Relaxed structures: Cu6Sn5 with Zn on 4 of 10 Sn sites

The cell and atoms relaxed within their starting symmetry. The learned potential PET-MAD chose the sites of any additives.

The crystal (Cu12Sn6Zn4), relaxed in r2SCAN:
{"group": "C2", "cell": {"a": 10.835, "b": 6.919, "c": 9.637, "beta": 99.43}, "sites": [["Cu", "2a", 0, 0.1488, 0], ["Cu", "2b", 0, 0.8427, 0.5], ["Cu", "4c", 0.0016, 0.9871, 0.753], ["Cu", "4c", 0.0974, 0.49, 0.9459], ["Cu", "4c", 0.0995, 0.5202, 0.4573], ["Cu", "4c", 0.1896, 0.9966, 0.6411], ["Cu", "4c", 0.1977, 0.0086, 0.1458], ["Sn", "4c", 0.1017, 0.3471, 0.2207], ["Sn", "4c", 0.2131, 0.8446, 0.3927], ["Sn", "4c", 0.214, 0.1576, 0.8935], ["Zn", "2a", 0, 0.8001, 0], ["Zn", "2b", 0, 0.1989, 0.5], ["Zn", "4c", 0.101, 0.6529, 0.7121]]}
